Relaxed structures from a DFT study of Ti on Ge's site in Ge (Fd-3m)

They can include metastable forms and reference structures, such as a clean host or a free molecule. Learned potentials proposed many of the starting structures, and made any amorphous part.

A periodic cell (Ge215Ti, charge -1, net moment 1 μB), relaxed in HSE06:
216
Lattice="-16.9712 0.0001 0 -0.0001 16.9732 0 0 0 -16.9735" pbc="T T T"
Ge -4.957 0.709 -16.264
Ge -7.787 3.535 -16.267
Ge -2.121 3.533 -16.265
Ge -16.261 6.365 -16.265
Ge -10.611 6.359 -16.266
Ge -4.952 6.364 -16.268
Ge -13.437 9.201 -16.264
Ge -7.782 9.193 -16.266
Ge -2.12 9.197 -16.268
Ge -16.263 12.032 -16.267
Ge -4.949 12.026 -16.266
Ge -2.115 14.856 -16.266
Ge -16.238 0.696 -16.24
Ge -10.63 0.727 -16.234
Ge -13.424 3.511 -16.241
Ge -10.621 12.057 -16.243
Ge -13.455 14.875 -16.234
Ge -7.812 14.866 -16.243
Ge -0.698 2.125 -14.855
Ge -14.853 4.941 -14.855
Ge -3.537 4.949 -14.853
Ge -12.026 7.778 -14.853
Ge -6.368 7.775 -14.851
Ge -0.705 7.781 -14.853
Ge -9.204 10.61 -14.86
Ge -3.531 10.613 -14.851
Ge -6.366 13.448 -14.86
Ge -3.534 16.272 -14.853
Ge -12.106 2.046 -14.777
Ge -6.379 2.117 -14.849
Ge -9.208 4.937 -14.846
Ge -14.845 10.623 -14.849
Ge -12.001 13.499 -14.811
Ge -0.693 13.453 -14.846
Ge -9.254 16.246 -14.811
Ge -14.773 16.352 -14.776
Ge -10.632 3.505 -13.458
Ge -7.732 11.976 -13.455
Ge -16.232 14.877 -13.457
Ge -7.816 0.713 -13.445
Ge -2.113 0.708 -13.44
Ge -16.243 3.515 -13.427
Ge -4.956 3.532 -13.442
Ge -13.436 6.357 -13.44
Ge -7.787 6.357 -13.441
Ge -2.113 6.357 -13.439
Ge -16.26 9.201 -13.442
Ge -10.612 9.197 -13.438
Ge -4.936 9.18 -13.442
Ge -2.113 12.032 -13.441
Ge -13.441 12.061 -13.445
Ge -4.952 14.857 -13.438
Ge -10.81 15.055 -13.31
Ge -13.183 0.457 -13.179
Ge -9.192 13.437 -12.154
Ge -14.78 2.053 -12.112
Ge -9.254 2.083 -12.004
Ge -3.536 2.121 -12.029
Ge -12.027 4.932 -12.029
Ge -6.378 4.937 -12.024
Ge -0.696 4.94 -12.033
Ge -14.849 7.78 -12.029
Ge -9.199 7.776 -12.027
Ge -3.526 7.77 -12.025
Ge -12.033 10.627 -12.041
Ge -6.34 10.584 -12.013
Ge -0.694 10.622 -12.024
Ge -3.532 13.444 -12.027
Ge -14.811 13.498 -12.004
Ge -6.382 16.279 -12.041
Ge -0.688 16.272 -12.029
Ge -10.804 0.588 -10.79
Ge -13.316 15.048 -10.789
Ti -10.778 15.022 -10.695
Ge -16.241 0.737 -10.637
Ge -4.955 0.703 -10.618
Ge -13.464 3.514 -10.637
Ge -7.814 3.518 -10.624
Ge -2.119 3.536 -10.614
Ge -16.264 6.364 -10.614
Ge -10.617 6.358 -10.62
Ge -4.955 6.358 -10.614
Ge -13.431 9.199 -10.618
Ge -7.778 9.184 -10.612
Ge -2.114 9.199 -10.614
Ge -10.603 12.017 -10.612
Ge -4.939 12.022 -10.612
Ge -16.246 12.059 -10.624
Ge -7.772 14.848 -10.613
Ge -2.114 14.862 -10.62
Ge -12.013 2.097 -9.257
Ge -14.825 16.258 -9.257
Ge -6.364 2.134 -9.213
Ge -0.699 2.119 -9.21
Ge -14.847 4.943 -9.21
Ge -9.199 4.95 -9.2
Ge -3.534 4.95 -9.2
Ge -12.024 7.777 -9.202
Ge -6.364 7.773 -9.194
Ge -0.706 7.778 -9.2
Ge -14.862 10.608 -9.213
Ge -9.182 10.609 -9.198
Ge -3.529 10.608 -9.194
Ge -12.12 13.381 -9.166
Ge -6.365 13.427 -9.198
Ge -0.706 13.443 -9.2
Ge -3.533 16.27 -9.202
Ge -9.137 16.365 -9.167
Ge -13.441 0.713 -7.822
Ge -2.116 0.712 -7.789
Ge -16.263 3.535 -7.788
Ge -10.626 3.522 -7.815
Ge -4.95 3.538 -7.783
Ge -13.44 6.36 -7.789
Ge -7.782 6.36 -7.782
Ge -2.12 6.364 -7.783
Ge -16.266 9.194 -7.783
Ge -10.607 9.192 -7.791
Ge -4.946 9.19 -7.784
Ge -7.769 12.013 -7.778
Ge -2.116 12.027 -7.782
Ge -10.589 14.834 -7.783
Ge -16.25 14.87 -7.815
Ge -4.947 14.852 -7.791
Ge -7.733 0.755 -7.718
Ge -13.483 11.977 -7.717
Ge -14.844 2.116 -6.38
Ge -9.219 2.142 -6.357
Ge -3.534 2.12 -6.37
Ge -12.024 4.941 -6.379
Ge -6.367 4.949 -6.366
Ge -0.704 4.948 -6.37
Ge -14.848 7.778 -6.37
Ge -9.194 7.779 -6.368
Ge -3.533 7.777 -6.367
Ge -6.357 10.602 -6.362
Ge -0.705 10.611 -6.366
Ge -9.18 13.424 -6.364
Ge -3.535 13.439 -6.368
Ge -14.87 13.463 -6.356
Ge -12.028 16.273 -6.399
Ge -0.697 16.269 -6.379
Ge -12.007 10.591 -6.347
Ge -6.346 16.252 -6.347
Ge -16.26 0.711 -4.958
Ge -10.617 0.699 -4.956
Ge -13.439 3.533 -4.957
Ge -2.121 3.536 -4.953
Ge -16.264 6.365 -4.953
Ge -10.612 6.361 -4.958
Ge -4.95 6.364 -4.952
Ge -2.12 9.195 -4.952
Ge -13.427 14.862 -4.956
Ge -2.117 14.857 -4.958
Ge -4.941 0.71 -4.941
Ge -7.783 3.541 -4.945
Ge -13.438 9.185 -4.941
Ge -7.781 9.193 -4.95
Ge -16.269 12.028 -4.945
Ge -10.606 12.026 -4.942
Ge -4.949 12.025 -4.95
Ge -7.781 14.851 -4.942
Ge -12.029 2.118 -3.537
Ge -6.371 2.118 -3.533
Ge -0.706 2.122 -3.538
Ge -14.85 4.949 -3.538
Ge -3.536 4.949 -3.537
Ge -9.2 4.953 -3.533
Ge -12.021 7.773 -3.528
Ge -6.366 7.778 -3.536
Ge -0.706 7.78 -3.537
Ge -14.846 10.616 -3.533
Ge -9.192 10.608 -3.53
Ge -3.534 10.61 -3.536
Ge -12.023 13.445 -3.533
Ge -6.364 13.436 -3.53
Ge -0.71 13.445 -3.533
Ge -14.846 16.274 -3.537
Ge -9.2 16.268 -3.533
Ge -3.529 16.267 -3.528
Ge -13.436 0.709 -2.11
Ge -7.788 0.709 -2.113
Ge -2.113 0.707 -2.114
Ge -16.261 3.534 -2.121
Ge -10.612 3.533 -2.12
Ge -4.953 3.535 -2.122
Ge -13.435 6.358 -2.115
Ge -7.782 6.366 -2.12
Ge -2.121 6.365 -2.122
Ge -16.263 9.197 -2.122
Ge -10.611 9.199 -2.114
Ge -4.951 9.195 -2.122
Ge -13.437 12.033 -2.113
Ge -7.782 12.027 -2.114
Ge -2.122 12.026 -2.12
Ge -16.261 14.857 -2.12
Ge -10.616 14.862 -2.112
Ge -4.955 14.856 -2.114
Ge -14.853 2.125 -0.696
Ge -9.21 2.115 -0.696
Ge -3.538 2.121 -0.707
Ge -12.031 4.936 -0.696
Ge -6.369 4.948 -0.706
Ge -0.707 4.95 -0.707
Ge -14.849 7.782 -0.707
Ge -9.198 7.777 -0.705
Ge -3.536 7.78 -0.707
Ge -12.018 10.624 -0.694
Ge -6.365 10.609 -0.705
Ge -0.704 10.614 -0.706
Ge -9.199 13.443 -0.702
Ge -3.533 13.442 -0.704
Ge -14.843 13.455 -0.696
Ge -12.026 16.271 -0.685
Ge -6.379 16.264 -0.694
Ge -0.692 16.276 -0.695

A periodic cell (Ge215Ti, charge -2, net moment 1.8 μB), relaxed in HSE06:
216
Lattice="-16.9712 0.0001 0 -0.0001 16.9732 0 0 0 -16.9735" pbc="T T T"
Ge -16.266 0.704 -16.268
Ge -10.6 0.716 -16.264
Ge -4.948 0.707 -16.265
Ge -13.437 3.537 -16.265
Ge -7.785 3.528 -16.264
Ge -2.12 3.54 -16.268
Ge -4.977 6.343 -16.27
Ge -16.262 6.381 -16.273
Ge -10.605 6.363 -16.264
Ge -13.439 9.193 -16.265
Ge -7.778 9.195 -16.267
Ge -10.607 12.022 -16.267
Ge -4.947 12.024 -16.265
Ge -2.123 14.836 -16.272
Ge -13.409 14.874 -16.27
Ge -7.78 14.854 -16.264
Ge -2.177 9.163 -16.234
Ge -16.209 12.053 -16.234
Ge -12.024 2.123 -14.85
Ge -6.361 2.121 -14.85
Ge -0.707 2.122 -14.853
Ge -14.856 4.958 -14.857
Ge -3.536 4.954 -14.853
Ge -12.022 7.782 -14.854
Ge -9.193 10.609 -14.851
Ge -6.364 13.435 -14.854
Ge -14.849 16.263 -14.853
Ge -3.53 16.259 -14.857
Ge -9.193 4.949 -14.849
Ge -6.368 7.777 -14.849
Ge -0.725 7.776 -14.848
Ge -14.82 10.632 -14.831
Ge -3.566 10.585 -14.832
Ge -12.017 13.44 -14.849
Ge -0.689 13.441 -14.848
Ge -9.192 16.268 -14.849
Ge -16.262 9.2 -13.452
Ge -2.123 12.016 -13.452
Ge -13.438 0.706 -13.438
Ge -7.776 0.708 -13.436
Ge -2.122 0.706 -13.439
Ge -16.264 3.538 -13.439
Ge -10.609 3.536 -13.436
Ge -4.947 3.538 -13.438
Ge -13.438 6.367 -13.439
Ge -7.78 6.363 -13.435
Ge -2.115 6.355 -13.427
Ge -10.605 9.192 -13.435
Ge -4.978 9.197 -13.414
Ge -13.408 12.019 -13.414
Ge -7.78 12.025 -13.435
Ge -4.948 14.85 -13.439
Ge -16.27 14.861 -13.427
Ge -10.606 14.854 -13.435
Ge -14.85 2.123 -12.024
Ge -9.193 2.122 -12.023
Ge -3.535 2.121 -12.024
Ge -0.708 4.942 -12.014
Ge -12.024 4.952 -12.024
Ge -6.363 4.951 -12.023
Ge -14.856 7.785 -12.03
Ge -9.193 7.777 -12.021
Ge -3.537 7.781 -12.025
Ge -12.004 10.607 -12.006
Ge -6.381 10.61 -12.006
Ge -0.707 10.608 -12.031
Ge -14.849 13.436 -12.025
Ge -9.192 13.44 -12.021
Ge -3.53 13.432 -12.03
Ge -12.023 16.266 -12.023
Ge -6.361 16.265 -12.024
Ge -0.707 16.274 -12.014
Ge -16.263 0.712 -10.604
Ge -10.607 0.707 -10.608
Ge -4.95 0.707 -10.609
Ge -13.436 3.537 -10.609
Ge -7.778 3.536 -10.608
Ge -2.122 3.532 -10.604
Ge -16.264 6.366 -10.61
Ge -10.609 6.364 -10.608
Ge -4.947 6.365 -10.609
Ge -13.437 9.193 -10.609
Ge -7.785 9.192 -10.599
Ge -2.12 9.195 -10.612
Ge -16.266 12.022 -10.612
Ge -10.6 12.025 -10.599
Ge -4.948 12.024 -10.609
Ge -13.438 14.852 -10.609
Ge -7.776 14.853 -10.608
Ge -2.122 14.85 -10.61
Ge -12.022 2.122 -9.194
Ge -6.364 2.122 -9.194
Ge -0.707 2.122 -9.194
Ge -14.85 4.951 -9.195
Ge -9.193 4.951 -9.194
Ge -3.536 4.951 -9.193
Ge -12.024 7.778 -9.195
Ge -6.361 7.778 -9.193
Ge -0.707 7.781 -9.194
Ge -14.852 10.609 -9.194
Ge -9.193 10.609 -9.194
Ge -3.534 10.609 -9.194
Ge -12.024 13.439 -9.193
Ge -6.361 13.439 -9.195
Ge -0.707 13.436 -9.194
Ge -14.85 16.266 -9.193
Ge -9.193 16.266 -9.194
Ge -3.536 16.266 -9.195
Ge -13.436 0.707 -7.779
Ge -7.778 0.707 -7.779
Ge -2.122 0.712 -7.784
Ge -16.263 3.532 -7.784
Ge -10.607 3.536 -7.779
Ge -4.95 3.537 -7.779
Ge -13.438 6.365 -7.778
Ge -7.776 6.364 -7.78
Ge -2.122 6.366 -7.778
Ge -16.266 9.196 -7.776
Ge -10.6 9.192 -7.788
Ge -4.948 9.193 -7.779
Ge -13.437 12.024 -7.779
Ge -7.785 12.025 -7.788
Ge -2.12 12.021 -7.776
Ge -16.264 14.851 -7.778
Ge -10.61 14.853 -7.78
Ge -4.948 14.852 -7.778
Ge -14.85 2.121 -6.364
Ge -9.193 2.122 -6.365
Ge -3.536 2.123 -6.364
Ge -0.706 4.942 -6.373
Ge -12.023 4.95 -6.365
Ge -6.361 4.952 -6.363
Ge -14.849 7.781 -6.363
Ge -9.192 7.777 -6.367
Ge -3.53 7.785 -6.358
Ge -12.004 10.61 -6.382
Ge -6.381 10.607 -6.382
Ge -0.707 10.608 -6.356
Ge -14.856 13.432 -6.358
Ge -9.193 13.44 -6.367
Ge -3.537 13.436 -6.363
Ge -12.024 16.265 -6.363
Ge -6.363 16.267 -6.365
Ge -0.708 16.275 -6.373
Ge -10.609 0.708 -4.952
Ge -4.947 0.706 -4.95
Ge -13.438 3.537 -4.95
Ge -7.776 3.536 -4.952
Ge -16.27 6.355 -4.961
Ge -10.605 6.363 -4.952
Ge -13.408 9.197 -4.974
Ge -7.78 9.192 -4.952
Ge -10.605 12.025 -4.952
Ge -4.978 12.02 -4.974
Ge -7.78 14.854 -4.952
Ge -2.116 14.862 -4.961
Ge -16.264 0.706 -4.949
Ge -2.122 3.538 -4.949
Ge -4.948 6.367 -4.948
Ge -2.123 9.2 -4.935
Ge -16.262 12.017 -4.935
Ge -13.438 14.85 -4.948
Ge -14.82 10.585 -3.556
Ge -3.566 10.632 -3.556
Ge -12.024 2.121 -3.537
Ge -6.361 2.123 -3.537
Ge -0.707 2.122 -3.535
Ge -9.192 4.949 -3.538
Ge -14.849 4.953 -3.535
Ge -3.53 4.958 -3.53
Ge -12.017 7.777 -3.538
Ge -6.364 7.782 -3.534
Ge -0.689 7.776 -3.54
Ge -9.193 10.609 -3.537
Ge -12.022 13.435 -3.534
Ge -6.369 13.44 -3.539
Ge -0.725 13.441 -3.541
Ge -14.856 16.259 -3.53
Ge -9.193 16.268 -3.538
Ge -3.537 16.264 -3.535
Ge -16.209 9.163 -2.154
Ge -2.176 12.054 -2.154
Ge -13.437 0.707 -2.122
Ge -7.785 0.716 -2.124
Ge -2.12 0.704 -2.12
Ge -16.266 3.54 -2.12
Ge -10.6 3.528 -2.124
Ge -4.948 3.537 -2.122
Ge -13.408 6.343 -2.118
Ge -7.78 6.363 -2.123
Ge -2.123 6.381 -2.115
Ge -10.607 9.195 -2.121
Ge -4.946 9.194 -2.123
Ge -13.439 12.023 -2.123
Ge -7.778 12.022 -2.121
Ge -16.263 14.836 -2.115
Ge -10.605 14.854 -2.123
Ge -4.977 14.874 -2.118
Ge -14.852 2.122 -0.707
Ge -9.193 2.122 -0.707
Ge -3.534 2.122 -0.707
Ge -12.005 4.934 -0.706
Ge -6.381 4.934 -0.708
Ge -0.707 4.959 -0.707
Ge -14.82 7.761 -0.73
Ge -9.193 7.779 -0.707
Ge -3.565 7.761 -0.684
Ge -12.024 10.608 -0.707
Ge -6.361 10.609 -0.707
Ti -0.707 10.608 -0.707
Ge -9.193 13.438 -0.707
Ge -14.821 13.456 -0.684
Ge -3.565 13.456 -0.731
Ge -12.005 16.283 -0.708
Ge -6.381 16.283 -0.706
Ge -0.707 16.257 -0.707
